Relaxed structures: amorphous SiO2/HfO2 with an oxide layer of 50% Al and 50% Yb

Each slab has the added oxide between SiO2 below and HfO2 above. Learned potentials melted, quenched and relaxed it. DFT then relaxed only its middle, for up to 12 steps.

A slab (Al4Hf24O108Si24Yb4), relaxed in r2SCAN:
164
Lattice="10.5 0 0 0 10.5 0 0 0 29" pbc="T T F"
O 8.869 8.301 5.484
O 10.175 5.834 5.605
O 0.759 0.532 5.741
O 6.502 7.397 5.731
O 6.655 10.052 5.734
O 0.396 3.266 5.786
O 6.299 2.237 5.87
O 8.28 4 5.885
O 0.887 8.255 6.045
Si 7.415 8.677 6.128
Si 10.03 7.358 6.171
Si 9.808 4.388 6.279
O 5.803 4.938 6.283
Si 6.811 3.659 6.476
Si 0.844 1.93 6.591
Si 6.358 0.833 6.715
Si 0.954 9.727 6.727
Si 6.037 6.415 6.926
O 2.39 1.992 7.154
O 4.859 0.7 7.431
O 2.43 9.941 7.395
O 7.738 0.859 7.613
O 4.779 7.23 7.568
O 9.678 7.114 7.735
O 10.159 9.803 7.749
O 10.222 1.77 7.791
O 7.6 8.695 7.77
Si 3.263 0.778 7.865
O 9.866 4.404 7.894
O 6.827 3.411 8.073
O 7.197 6.24 8.085
Si 9.21 0.554 8.26
Si 8.287 7.394 8.503
O 2.878 5.903 8.635
O 4.265 3.652 8.892
Si 3.914 7.117 8.911
Si 5.783 3.24 9.317
O 1.528 3.851 9.34
O 3.018 1.009 9.445
Si 0.077 4.605 9.354
Si 3.012 4.513 9.459
O 3.382 8.543 9.544
O 9.063 0.241 9.842
O 0.342 6.166 9.803
O 5.547 1.789 10.068
O 4.962 6.743 10.098
O 8.508 7.486 10.069
O 6.521 4.102 10.505
O 9.676 4.078 10.639
O 5.579 9.845 10.646
Si 9.984 7.201 10.72
O 0.168 8.659 10.829
Si 2.401 0.999 10.941
Si 4.147 9.045 10.905
O 0.816 0.728 10.989
O 3.448 4.741 10.989
Si 10.06 10.196 11.032
Si 5.923 0.806 11.349
O 3.097 10.16 11.594
O 7.212 1.776 11.859
O 2.839 2.233 11.855
Si 6.805 3.362 11.936
Si 9.488 4.726 12.142
Yb 4.918 6.145 12.086
O 9.611 6.36 12.066
O 4.195 8.133 12.255
Al 3.603 3.669 12.395
O 9.26 10.161 12.397
O 5.418 3.642 12.737
O 7.966 4.257 12.676
O 5.346 0.517 12.867
O 0.008 4.238 13.264
O 3.43 5.135 13.328
Yb 3.651 9.736 13.839
Al 9.287 9.591 14.03
O 5.646 6.704 14.281
O 7.664 8.765 14.27
O 0.301 8.865 14.398
Yb 6.687 0.434 14.624
O 2.883 0.998 14.688
O 8.061 6.179 14.813
Si 7.01 7.405 14.927
O 8.851 0.452 15.017
O 1.185 6.393 14.976
O 7.249 2.461 15.057
Hf 7.027 4.458 15.215
Hf 0.368 4.583 15.168
Yb 3.499 5.882 15.195
O 2.826 8.225 15.211
O 5.182 9.575 15.283
Si 1.209 7.965 15.36
O 0.199 2.433 15.498
O 2.224 3.984 15.533
Al 8.95 2.066 15.672
O 5.11 4.248 15.714
O 8.96 3.97 15.837
Hf 2.054 2.02 16.021
O 6.742 7.641 16.572
O 0.838 8.203 16.975
O 6.817 0.145 17.053
O 1.03 0.481 17.152
O 0.043 5.477 17.231
Hf 5.497 9.227 17.182
O 7.032 4.856 17.338
O 3.719 5.729 17.333
O 8.679 2.05 17.583
O 3.37 2.564 17.622
O 3.606 10.066 17.556
Hf 4.933 4.09 17.671
Al 1.904 9.522 17.825
Hf 9.283 4.061 17.874
O 0.337 3.058 18.595
Hf 7.199 1.107 18.739
O 5.653 2.43 18.677
Hf 7.171 6.561 18.671
Hf 0.356 6.862 18.666
O 8.897 7.491 18.658
O 5.396 7.785 18.714
Hf 0.079 1.189 18.81
Hf 3.884 1.121 18.89
Hf 3.609 6.742 19.008
O 2.114 8.116 18.952
O 5.322 5.273 19.345
O 5.517 10.447 19.297
O 8.917 0.164 19.365
O 1.93 0.257 19.368
O 8.688 5.104 19.392
O 1.884 5.595 19.386
O 0.163 1.278 20.971
O 3.666 1.273 20.97
O 7.171 1.277 20.974
O 0.167 6.528 20.983
O 3.669 6.523 20.98
O 7.174 6.526 20.979
O 0.17 4.001 21.179
O 3.666 3.997 21.169
O 7.171 4 21.174
O 0.171 9.248 21.171
O 3.672 9.246 21.165
O 7.175 9.248 21.168
Hf 1.919 5.115 21.466
Hf 5.419 5.114 21.46
Hf 8.921 5.117 21.467
Hf 1.921 10.363 21.45
Hf 5.423 10.364 21.454
Hf 8.922 10.367 21.457
Hf 0.168 2.525 22.561
Hf 3.667 2.526 22.556
Hf 7.169 2.528 22.561
Hf 0.171 7.782 22.566
Hf 3.672 7.779 22.56
Hf 7.173 7.78 22.561
O 1.917 1.232 22.922
O 5.418 1.233 22.927
O 8.919 1.235 22.931
O 1.921 6.486 22.937
O 5.424 6.484 22.931
O 8.92 6.487 22.941
O 1.921 3.674 22.993
O 5.415 3.674 22.983
O 8.918 3.676 22.993
O 1.924 8.929 22.984
O 5.422 8.926 22.982
O 8.922 8.931 22.988

A slab (Al4Hf24O108Si24Yb4), relaxed in r2SCAN:
164
Lattice="10.5 0 0 0 10.5 0 0 0 29" pbc="T T F"
O 4.819 0.511 5.484
O 2.461 5.691 5.648
O 5.513 8.206 5.636
O 10.147 10.12 5.724
O 2.208 0.648 5.812
O 3.628 3.132 5.839
O 5.112 5.533 5.825
O 7.657 6.452 5.79
O 1.726 8.403 5.751
O 7.354 10.024 5.752
O 10.402 6.494 6.018
Si 5.764 9.775 6.08
Si 3.611 1.467 6.161
Si 6.106 6.777 6.228
Si 1.202 9.896 6.231
Si 3.704 4.766 6.251
Si 1.471 6.856 6.286
Si 8.765 9.824 6.569
Si 8.962 6.721 6.76
O 8.879 8.307 7.165
O 5.441 9.821 7.687
O 8.666 0.412 7.759
O 3.866 1.414 7.761
O 6.324 6.992 7.834
O 1.096 9.805 7.835
O 8.414 3.063 7.906
O 3.632 4.993 7.872
O 1.766 6.825 7.895
O 8.94 5.704 8.04
Si 5.03 0.634 8.578
O 6.371 1.542 8.628
Si 7.987 1.631 8.556
Si 3.048 6.274 8.716
Si 8.961 4.293 8.836
O 4.09 7.516 8.915
O 0.04 3.918 9.197
Si 5.655 7.36 9.224
O 4.236 0.388 9.993
O 6.219 8.686 10.021
O 8.396 1.455 10.088
O 1.974 2.079 10.145
O 8.215 4.644 10.244
O 2.655 5.927 10.222
O 6.073 6.166 10.33
Si 0.808 3.173 10.486
Si 3.07 1.088 10.892
Si 7.454 5.776 11.108
Si 9.124 1.288 11.444
O 8.038 7.367 11.388
Si 6.786 8.489 11.51
O 10.221 2.504 11.556
O 1.496 4.163 11.603
Si 2.773 5.219 11.619
O 2.226 0.031 11.804
O 4.194 4.449 11.809
O 9.981 0.046 11.984
O 3.945 1.903 11.996
O 7.543 9.742 12.189
O 1.011 8.162 12.346
O 7.538 5.235 12.631
O 5.627 8.043 12.581
O 8.169 1.579 12.781
Si 4.318 3.209 12.855
Yb 9.535 8.592 12.862
Si 1.906 9.356 12.878
O 2.471 5.964 13.004
Si 7.334 0.363 13.622
O 5.698 3.111 13.647
O 3.354 9.07 13.596
Si 4.952 8.973 13.736
O 5.715 10.443 13.705
O 10.011 5.229 13.764
Yb 10.261 1.266 13.879
Si 8.457 5.62 13.94
O 3.15 3.377 14.015
Hf 1.429 4.767 14.173
O 8.354 7.256 14.206
O 0.853 9.87 14.154
O 8.551 10.028 14.453
O 0.991 2.755 14.798
O 7.263 1.368 15.078
Al 5.924 2.531 15.258
O 7.653 5.121 15.275
O 5.242 8.47 15.263
Al 2.771 2.267 15.427
O 2.4 0.561 15.723
O 2.304 5.355 15.789
O 4.451 1.82 15.859
Yb 6.936 7.243 15.89
Al 0.983 10.049 16.039
O 10.193 1.019 16.064
O 9.765 3.964 16.418
Hf 8.294 0.163 16.564
Yb 4.281 10.27 16.553
Al 0.322 2.633 16.651
O 10.044 9.137 16.669
O 6.158 3.392 16.794
O 2.087 2.979 17.055
Hf 8.002 4.22 17.161
O 7.466 8.837 17.162
O 6.226 0.451 17.361
O 1.89 9.411 17.55
O 8.094 2.14 17.685
Hf 2.59 5.062 17.695
O 6.995 5.97 17.655
O 0.917 6.021 17.982
O 4.102 6.215 18.229
O 0.254 2.126 18.455
Hf 5.539 2.267 18.456
O 4.706 9.071 18.45
O 3.812 0.971 18.597
Hf 10.416 8.912 18.614
O 3.914 3.522 18.698
O 8.985 10.435 18.765
Hf 6.621 9.472 18.904
Hf 2.275 2.316 19.125
O 9.035 4.166 19.075
Hf 5.74 5.844 19.175
O 9.394 7.39 19.17
Hf 2.914 9.461 19.289
Hf 9.007 2.016 19.377
Hf 10.286 5.654 19.476
O 6.388 3.939 19.603
O 1.459 4.175 19.744
O 1.601 0.462 19.82
O 6.634 0.861 19.784
O 6.48 7.616 19.8
O 1.517 8.028 19.753
O 2.897 2.374 21.389
O 8.149 2.375 21.406
O 2.892 5.873 21.388
O 8.145 5.878 21.406
O 2.898 9.387 21.39
O 8.153 9.384 21.407
O 0.367 2.374 21.593
O 5.623 2.377 21.599
O 0.364 5.873 21.589
O 5.619 5.878 21.592
O 0.37 9.376 21.594
O 5.624 9.379 21.598
Hf 1.484 0.626 21.875
Hf 6.739 0.628 21.892
Hf 1.48 4.124 21.872
Hf 6.735 4.127 21.888
Hf 1.479 7.625 21.871
Hf 6.734 7.627 21.889
Hf 4.144 2.376 22.979
Hf 9.401 2.372 22.989
Hf 4.143 5.876 22.977
Hf 9.399 5.872 22.988
Hf 4.147 9.379 22.977
Hf 9.403 9.374 22.989
O 2.85 4.128 23.346
O 2.85 7.628 23.34
O 0.051 0.624 23.41
O 2.853 0.631 23.35
O 5.293 0.626 23.411
O 8.107 0.627 23.368
O 0.046 4.123 23.407
O 5.289 4.129 23.407
O 8.103 4.126 23.362
O 0.046 7.621 23.404
O 5.289 7.627 23.408
O 8.104 7.627 23.363

A slab (Al4Hf24O108Si24Yb4), relaxed in r2SCAN:
164
Lattice="10.5 0 0 0 10.5 0 0 0 29" pbc="T T F"
O 3.032 5.545 5.376
O 1.016 7.548 5.411
O 3.666 2.724 5.453
O 10.329 9.98 5.602
O 8.821 7.913 5.678
O 4.324 0.111 5.838
O 6.169 8.656 5.801
O 1.853 0.997 5.984
O 6.963 6.157 6.041
O 3.54 8.05 6.039
O 9.912 2.078 6.098
Si 3.625 4.202 6.143
Si 2.386 6.914 6.058
Si 10.304 8.427 6.08
Si 3.38 1.358 6.305
Si 7.364 7.682 6.345
Si 0.332 0.782 6.42
Si 4.714 9.126 6.382
O 7.902 3.769 6.53
O 5.187 4.408 6.51
O 10.488 4.592 6.821
Si 6.7 4.818 6.887
Si 9.413 3.357 6.965
O 2.556 3.998 7.366
O 1.871 6.428 7.542
O 10.494 8.426 7.71
Si 1.29 4.928 7.778
O 3.558 1.579 7.912
O 7.48 7.823 7.944
O 0.295 0.471 8.023
O 4.841 9.188 7.984
O 9.469 2.91 8.526
O 6.757 5.049 8.498
Si 10.331 9.633 8.799
O 4.723 3.605 9.126
Si 4.219 2.072 9.243
O 1.071 4.679 9.335
O 8.785 9.62 9.29
Si 7.659 8.45 9.449
Si 4.881 9.718 9.537
O 5.178 0.827 9.673
Si 6.134 4.201 9.734
Si 8.786 2.829 9.998
O 7.175 2.984 9.978
O 0.889 9.396 9.975
O 6.236 8.979 10.056
O 2.969 2.178 10.196
O 3.511 9.42 10.445
O 8.22 7.461 10.635
O 9.222 1.545 10.824
O 9.406 4.184 10.757
Si 0.511 4.407 10.791
O 5.9 4.994 11.117
Si 2 9.577 11.123
O 1.022 3.008 11.52
Si 2.373 2.09 11.631
O 1.047 5.593 11.744
O 1.784 0.579 11.814
Si 8.267 7.424 12.269
O 1.495 8.63 12.336
Yb 9.966 1.721 12.707
Si 6.113 5.244 12.735
O 3.324 2.569 12.781
O 6.965 6.656 12.829
O 9.629 6.663 12.857
O 8.676 8.85 12.966
Si 0.404 5.638 13.24
O 6.941 4.067 13.456
O 10.153 4.141 13.536
O 4.703 5.386 13.496
Hf 0.061 8.614 13.724
O 8.24 1.546 13.831
O 1.868 4.744 14.042
O 0.031 0.094 14.071
O 5.312 1.812 14.317
Al 6.901 2.56 14.282
Al 3.557 2.189 14.436
O 1.299 2.176 14.521
O 0.757 6.766 14.509
Si 0.777 3.675 14.673
Al 3.53 5.071 14.692
O 1.947 8.846 15.171
O 3.195 0.695 15.349
Yb 8.618 0.2 15.484
O 3.248 6.498 15.646
O 3.533 3.541 15.654
Si 1.875 7.305 15.666
Hf 1.265 0.341 15.784
Yb 5.244 0.431 15.897
O 10.072 9.011 15.871
O 6.816 9.6 15.852
O 0.064 4.079 16.009
O 7.167 2.235 16.092
O 10.061 1.347 16.636
O 1.256 7.137 17.189
O 1.803 1.864 17.491
O 5.002 1.801 17.596
O 8.642 7.16 17.625
Hf 10.489 3.172 17.731
O 5.127 4.447 17.683
Yb 6.928 8.566 17.716
O 4.77 9.533 17.738
O 1.757 9.697 17.743
Hf 6.748 3.188 17.779
O 8.56 4.12 17.831
O 1.708 4.375 17.85
Hf 10.209 8.423 17.848
O 8.625 9.846 17.781
Hf 3.375 3.195 17.862
Al 3.252 8.749 18.301
O 3.404 7.065 18.862
O 6.617 6.895 19.04
O 7.031 1.714 19.089
Hf 8.589 5.754 19.112
Hf 1.565 5.852 19.147
Hf 5.083 0.534 19.233
Hf 1.61 0.668 19.22
Hf 8.691 0.555 19.311
O 10.321 1.757 19.306
Hf 5.078 5.726 19.255
O 10.407 6.975 19.36
O 3.36 1.772 19.454
O 10.364 4.497 19.595
O 10.385 9.712 19.647
O 3.372 4.506 19.672
O 6.797 4.457 19.685
O 3.313 9.763 19.748
O 6.777 9.767 19.66
O 1.586 0.392 21.315
O 5.093 0.394 21.31
O 8.596 0.388 21.319
O 1.583 5.64 21.315
O 5.092 5.639 21.311
O 8.588 5.638 21.315
O 1.587 3.115 21.504
O 5.09 3.118 21.504
O 8.587 3.111 21.504
O 1.591 8.367 21.506
O 5.095 8.369 21.495
O 8.597 8.364 21.506
Hf 3.337 4.235 21.797
Hf 6.841 4.235 21.798
Hf 10.336 4.234 21.797
Hf 3.344 9.487 21.793
Hf 6.847 9.487 21.793
Hf 10.344 9.487 21.804
Hf 1.589 1.651 22.896
Hf 5.091 1.652 22.893
Hf 8.589 1.65 22.899
Hf 1.588 6.901 22.895
Hf 5.091 6.904 22.888
Hf 8.59 6.899 22.897
O 3.345 0.363 23.261
O 6.841 0.363 23.262
O 10.344 0.362 23.276
O 3.338 2.803 23.324
O 6.839 2.804 23.328
O 10.337 2.802 23.324
O 3.339 5.615 23.261
O 6.841 5.613 23.267
O 10.338 5.61 23.267
O 3.344 8.054 23.318
O 6.839 8.055 23.319
O 10.341 8.052 23.331

A slab (Al4Hf24O108Si24Yb4), relaxed in r2SCAN:
164
Lattice="10.5 0 0 0 10.5 0 0 0 29" pbc="T T F"
O 9.397 2.346 5.286
O 0.727 4.237 5.319
O 8.346 4.826 5.293
Si 9.644 3.925 5.688
O 1.41 1.772 5.756
O 10.32 10.194 5.777
O 6.551 6.678 5.899
O 3.377 3.662 5.963
Si 10.37 1.303 6.072
Si 1.814 3.294 6.166
O 2.364 9.515 6.281
Si 7.235 5.285 6.409
O 4.699 8.564 6.505
O 6.019 4.172 6.554
Si 0.819 9.331 6.732
O 4.219 6.012 6.824
Si 4.443 4.417 6.947
Si 5.361 7.169 6.891
O 0.429 7.787 7.06
O 9.6 4.135 7.275
Si 3.451 9.07 7.409
O 9.992 1.498 7.653
O 1.483 3.366 7.764
O 7.773 5.666 7.919
O 2.749 7.837 8.247
O 0.869 9.965 8.232
Si 0.24 4.218 8.393
Si 1.226 7.245 8.408
O 5.928 7.349 8.419
O 4.053 10.207 8.412
O 4.112 3.984 8.472
O 0.948 5.666 8.505
Si 10.428 0.563 8.907
Si 7.151 6.517 9.169
O 6.361 0.368 9.484
O 9.025 0.07 9.572
O 8.61 7.168 9.571
Si 4.744 0.312 9.719
O 4.017 1.755 9.808
O 9.965 4.587 9.834
Si 4.396 3.317 9.89
O 0.555 7.439 9.925
O 0.64 1.489 10.032
Si 9.848 6.316 10.189
Si 7.666 0.133 10.44
O 5.902 3.27 10.535
O 6.657 5.874 10.548
O 3.419 4.245 10.776
O 4.526 10.046 11.145
O 7.546 9.307 11.328
O 7.595 1.423 11.516
Si 0.633 1.748 11.648
O 9.458 5.995 11.768
Si 6.372 2.464 11.867
O 2.077 2.402 12.01
Si 2.611 3.929 12.114
O 10.046 2.878 12.223
O 0.216 0.499 12.533
O 5.079 1.714 12.496
O 1.442 4.951 12.474
Yb 7.411 5.636 12.466
Al 10.269 4.598 12.572
Si 4.579 0.153 12.671
O 6.871 3.573 12.962
Al 7.142 9.069 12.959
O 3.734 4.026 13.288
O 6.524 7.436 13.292
O 3.247 10.382 13.456
O 5.836 10.058 13.569
Yb 9.469 1.375 13.977
O 9.292 4.709 14.02
O 8.366 9.681 14.105
O 6.674 5.458 14.705
O 7.302 1.724 14.798
Si 3.544 3.528 14.776
Al 6.763 3.527 14.816
Si 5.967 6.928 14.802
O 2.749 2.194 15.147
Yb 2.286 0.044 15.241
O 0.081 10.427 15.23
O 4.447 6.626 15.351
O 10.033 7.828 15.367
Si 9.416 9.291 15.403
O 0.034 2.661 15.541
O 5.042 3.501 15.475
Al 9.593 4.152 15.622
O 6.189 8.339 15.638
O 2.67 4.595 15.711
Hf 6.689 10.484 15.658
O 7.959 3.757 16.242
O 2.48 8.65 16.228
Yb 1.142 6.94 16.348
O 4.648 10.487 16.369
O 8.35 9.764 16.548
O 0.141 4.957 16.803
Hf 1.618 3.075 16.881
Hf 4.438 8.289 16.924
Hf 4.409 5.062 17.03
O 2.361 1.097 17.398
O 6.608 1.019 17.526
O 5.577 6.545 17.582
O 2.978 6.383 17.698
Hf 4.647 1.692 17.764
O 3.465 3.386 17.805
Si 7.522 4.049 17.83
O 5.939 3.687 17.944
O 7.858 5.625 18.022
O 10.401 7.162 18.122
O 5.932 8.805 18.387
O 0.633 3.277 18.643
O 10.37 10.293 18.631
O 3.448 8.852 18.661
O 8.688 3.408 18.799
Hf 1.865 10.19 18.818
Hf 10.057 5.232 18.861
Hf 6.705 7.074 19.229
Hf 6.774 10.432 19.217
O 4.925 0.853 19.517
Hf 10.066 1.756 19.518
Hf 2.894 7.158 19.609
O 7.987 8.787 19.61
Hf 9.902 8.27 19.704
O 8.329 0.928 20.022
O 1.235 5.915 19.965
O 4.84 6.468 20.009
O 1.382 8.609 19.981
O 1.415 1.096 20.083
O 8.708 6.363 20.055
O 3.105 2.233 21.633
O 6.605 2.235 21.634
O 10.099 2.237 21.635
O 3.104 7.485 21.645
O 6.606 7.487 21.646
O 10.098 7.488 21.647
O 3.107 4.96 21.837
O 6.609 4.96 21.838
O 10.107 4.962 21.841
O 3.106 10.206 21.83
O 6.607 10.207 21.834
O 10.106 10.209 21.834
Hf 1.356 0.822 22.116
Hf 4.858 0.821 22.116
Hf 8.356 0.825 22.119
Hf 1.357 6.074 22.13
Hf 4.859 6.073 22.13
Hf 8.357 6.078 22.133
Hf 3.107 3.484 23.219
Hf 6.608 3.484 23.221
Hf 10.107 3.486 23.222
Hf 3.107 8.74 23.225
Hf 6.607 8.739 23.228
Hf 10.106 8.741 23.229
O 1.356 2.192 23.587
O 4.857 2.191 23.588
O 8.355 2.192 23.594
O 1.354 7.445 23.6
O 4.856 7.444 23.602
O 8.354 7.446 23.608
O 1.358 9.887 23.647
O 4.856 9.887 23.648
O 1.36 4.632 23.653
O 4.857 4.631 23.652
O 8.358 4.633 23.654
O 8.357 9.889 23.65

A slab (Al4Hf24O108Si24Yb4), relaxed in r2SCAN:
164
Lattice="10.5 0 0 0 10.5 0 0 0 29" pbc="T T F"
O 9.19 0.723 5.334
O 6.332 1.3 5.313
O 3.861 0.31 5.477
O 1.359 10.039 5.56
O 3.289 8.157 5.74
O 3.444 5.372 5.893
Si 7.74 1.018 6.088
Si 2.856 9.693 6.123
Si 10.483 0.13 6.205
Si 4.929 1.329 6.167
O 4.402 2.863 6.247
Si 3.821 6.833 6.519
O 5.456 6.79 6.537
Si 3.469 4.04 6.842
O 7.414 4.981 6.806
O 1.947 3.514 6.892
O 8.003 7.577 6.902
O 7.447 10.14 6.869
O 9.841 3.925 7.04
O 0.426 1.409 7.075
O 7.867 2.301 7.074
O 9.927 9.384 7.078
Si 6.879 6.454 7.231
Si 0.567 2.962 7.466
Si 8.284 3.799 7.502
Si 8.409 9.022 7.507
O 5.157 0.792 7.701
O 3.045 9.826 7.753
O 3.082 6.84 7.998
O 3.98 4.497 8.348
O 5.314 8.679 8.521
Si 4.472 10.071 8.526
O 6.716 6.516 8.85
O 0.556 2.949 9.085
O 8.104 3.951 9.094
Si 3.237 5.725 9.115
O 8.279 9.181 9.099
Si 5.617 7.455 9.637
O 1.761 5.469 9.676
O 2.046 1.028 9.839
O 4.431 0.131 10.025
O 9.835 0.679 10.042
O 4.295 6.456 10.142
Si 0.608 1.708 10.174
Si 9.216 9.699 10.398
Si 8.459 4.553 10.545
O 0.07 8.783 10.7
Si 3.356 1.05 10.804
O 10.054 4.313 10.844
O 8.204 6.095 10.867
Si 0.928 5.097 11.03
O 3.852 2.586 11.159
O 5.891 7.903 11.174
O 7.529 3.572 11.432
O 0.776 2.138 11.731
O 0.479 6.436 11.792
O 8.421 9.545 11.828
O 2.115 4.485 11.924
Si 0.723 7.994 11.953
O 3.047 0.268 12.145
Yb 7.599 7.312 12.335
O 2.259 8.268 12.322
Si 3.343 3.531 12.402
Yb 4.269 6.942 12.569
O 8.828 1.903 12.992
Si 7.957 3.25 12.954
O 4.362 4.649 12.988
Si 1.12 2.183 13.339
O 10.384 8.365 13.358
O 2.738 2.505 13.502
O 8.644 4.643 13.472
O 6.069 6.354 13.557
Yb 9.195 0.089 13.768
O 6.582 3.107 13.827
Hf 2.704 9.839 13.777
O 0.849 0.629 13.887
O 0.497 3.379 14.159
O 3.958 8.246 14.191
Al 5.731 4.664 14.277
O 4.425 0.189 14.472
O 8.223 7.531 14.472
Al 9.84 4.506 14.732
Si 9.837 7.63 14.752
O 10.391 6.177 15.101
O 7.941 1.028 15.344
Yb 5.666 1.617 15.341
O 4.895 3.615 15.516
Al 7.007 7.098 15.707
O 9.857 8.936 15.736
Al 4.46 9.294 15.673
O 6.54 5.425 15.904
O 9.007 3.588 15.959
O 6.031 8.511 15.973
O 2.62 9.497 15.98
Si 8.475 2.173 16.409
O 5.064 0.092 17.008
O 7.016 2.463 17.243
Hf 5.692 4.185 17.299
O 1.103 2.812 17.431
O 7.816 7.479 17.419
O 4.007 5.327 17.543
O 9.313 1.457 17.578
O 4.253 2.704 17.746
O 0.717 7.646 17.667
Hf 9.507 8.904 17.737
O 4.152 8.166 17.803
Hf 2.24 9.101 17.897
Hf 2.622 3.817 18.034
Hf 6.127 9.161 18.012
O 7.947 10.029 18.302
O 0.416 10.143 18.347
O 2.718 0.257 18.857
Hf 0.577 1.592 18.89
O 6.14 5.411 18.883
O 9.448 5.383 19.003
Hf 7.635 1.453 19.14
Hf 4.159 6.643 19.097
Hf 4.352 1.301 19.174
O 2.237 5.373 19.239
Hf 7.804 6.425 19.221
Hf 0.58 6.464 19.263
O 5.912 0.121 19.448
O 5.984 7.83 19.608
O 2.442 7.873 19.645
O 9.411 7.913 19.61
O 9.403 2.398 19.744
O 2.436 2.67 19.658
O 6.041 2.655 19.656
O 0.7 1.453 21.273
O 4.197 1.454 21.275
O 7.699 1.453 21.274
O 0.701 6.704 21.277
O 4.198 6.703 21.278
O 7.696 6.705 21.278
O 0.698 3.975 21.466
O 4.198 3.976 21.471
O 7.699 3.976 21.469
O 0.698 9.225 21.468
O 4.201 9.228 21.467
O 7.697 9.225 21.472
Hf 2.447 2.858 21.759
Hf 5.948 2.858 21.759
Hf 9.448 2.857 21.758
Hf 2.449 8.108 21.762
Hf 5.947 8.107 21.764
Hf 9.448 8.107 21.763
Hf 0.699 0.192 22.855
Hf 4.2 0.192 22.856
Hf 7.699 0.191 22.857
Hf 0.699 5.441 22.856
Hf 4.198 5.442 22.859
Hf 7.698 5.441 22.857
O 2.447 1.481 23.231
O 5.949 1.476 23.226
O 9.448 1.477 23.227
O 2.448 6.732 23.234
O 5.945 6.727 23.234
O 9.448 6.728 23.232
O 2.446 4.29 23.285
O 5.949 4.286 23.288
O 9.449 4.288 23.286
O 2.45 9.542 23.284
O 5.947 9.536 23.293
O 9.449 9.538 23.289

A slab (Al4Hf24O108Si24Yb4), relaxed in r2SCAN:
164
Lattice="10.5 0 0 0 10.5 0 0 0 29" pbc="T T F"
O 3.067 4.83 5.332
O 4.667 7.1 5.4
O 5.625 4.54 5.452
O 2.52 8.545 5.527
O 5.421 1.825 5.713
O 1.335 2.779 5.742
Si 4.436 5.567 5.846
O 4.965 9.688 5.845
O 0.708 10.421 5.785
O 0.04 7.7 5.862
O 9.241 5.176 5.973
Si 4.02 8.399 6.136
O 3.071 0.876 6.233
O 7.597 3.036 6.211
Si 1.106 8.886 6.245
Si 1.522 1.25 6.347
Si 5.995 3.208 6.317
Si 2.011 4.146 6.374
Si 4.64 0.647 6.479
Si 10.241 6.297 6.64
O 1.077 5.396 6.828
Si 8.636 4.002 6.942
O 4.352 5.691 7.467
O 9.753 3.099 7.683
O 2.792 3.655 7.727
O 5.402 3.393 7.841
O 3.855 8.33 7.766
O 1.115 1.322 7.892
O 1.316 8.785 7.871
O 5.012 0.699 8.063
O 7.817 4.798 8.098
O 9.558 6.74 8.059
Si 4.153 4.334 8.326
Si 10.461 2.067 8.701
Si 2.661 8.774 8.789
Si 8.626 5.834 9.028
O 9.586 0.913 9.453
Si 4.696 0.323 9.623
O 7.34 6.747 9.594
O 3.248 10.039 9.605
O 0.65 2.977 9.842
O 2.423 7.512 9.781
O 4.265 4.576 9.891
O 6.046 10.009 10.08
O 9.44 5.255 10.269
O 4.818 7.67 10.635
O 4.46 1.471 10.763
Si 6.324 7.052 10.796
Si 9.746 0.325 10.979
O 0.249 9.552 11.084
Si 3.261 7.412 11.162
Si 0.772 2.816 11.441
Si 4.558 4.919 11.446
Si 6.81 9.749 11.493
O 8.272 10.434 11.524
O 6.015 5.685 11.676
O 0.409 6.925 11.697
O 2.269 2.433 11.827
Si 10.041 5.563 11.768
O 7.079 8.115 11.787
O 10.265 1.598 11.873
O 3.38 5.95 11.877
Si 3.828 2.155 12.119
O 0.394 4.216 12.152
Si 0.803 8.438 12.197
O 2.475 8.427 12.156
O 4.616 3.581 12.29
O 5.849 10.236 12.644
O 8.859 5.71 12.816
O 3.926 1.54 13.587
O 0.204 8.793 13.614
Yb 7.445 6.496 13.945
Al 6.028 10.295 14.327
O 7.191 1.158 14.572
O 0.193 1.077 14.766
O 6.683 4.781 14.828
O 6.729 8.688 14.811
Al 8.956 0.985 14.86
Al 3.778 1.45 15.319
O 4.575 10.289 15.299
O 1.173 4.831 15.376
O 2.36 7.942 15.499
O 8.946 2.638 15.62
Hf 0.589 3.039 15.593
Hf 6.949 3.066 15.598
Yb 0.58 9.378 15.582
O 8.637 7.19 15.682
O 8.859 9.913 15.737
Si 7.899 8.615 15.948
O 2.426 2.349 16.055
Al 3.457 9.153 16.081
O 5.182 2.244 16.177
O 2.253 10.385 16.419
Yb 1.85 6.317 16.739
O 0.193 8.051 17.413
O 7.354 8.374 17.473
O 4.267 8.561 17.478
O 0.244 2.739 17.572
O 7.311 2.989 17.627
O 3.752 5.622 17.666
O 7.317 0.477 17.841
O 0.083 5.447 17.787
O 7.345 5.715 17.824
O 0.103 0.247 17.853
Hf 1.905 1.331 17.902
Hf 9.115 6.81 18.003
Yb 5.511 6.908 18.031
O 3.866 0.74 18.103
Hf 5.636 1.619 18.159
Hf 9.024 1.605 18.212
O 2.247 3.109 18.985
O 5.375 3.205 19.26
Hf 0.383 4.218 19.295
Hf 7.286 4.36 19.292
Hf 3.694 4.494 19.321
O 2.177 8.37 19.279
Hf 0.423 9.264 19.271
Hf 3.84 9.477 19.295
Hf 7.311 9.497 19.343
O 9.052 8.295 19.424
O 9.054 3.106 19.495
O 5.622 8.37 19.575
O 1.934 0.336 19.73
O 5.666 0.374 19.803
O 8.955 0.381 19.804
O 1.962 5.485 19.828
O 5.54 5.612 19.778
O 9.02 5.606 19.766
O 0.286 4.423 21.419
O 3.784 4.421 21.421
O 7.283 4.422 21.419
O 0.285 9.673 21.417
O 3.784 9.671 21.418
O 7.285 9.672 21.416
O 0.286 1.7 21.612
O 3.786 1.699 21.613
O 7.285 1.699 21.611
O 0.286 6.95 21.613
O 3.785 6.948 21.616
O 7.286 6.949 21.611
Hf 2.035 0.586 21.902
Hf 5.535 0.586 21.901
Hf 9.036 0.587 21.901
Hf 2.034 5.835 21.904
Hf 5.535 5.835 21.904
Hf 9.036 5.836 21.903
Hf 0.286 3.171 23.002
Hf 3.786 3.171 23.003
Hf 7.285 3.171 23.002
Hf 0.286 8.423 23.002
Hf 3.786 8.421 23.003
Hf 7.286 8.422 23
O 2.036 2.024 23.427
O 5.535 2.026 23.426
O 9.035 2.024 23.425
O 2.033 4.466 23.379
O 5.535 4.467 23.378
O 9.035 4.465 23.375
O 2.035 7.275 23.428
O 5.537 7.277 23.426
O 9.036 7.275 23.427
O 2.033 9.717 23.376
O 5.536 9.717 23.375
O 9.034 9.716 23.373
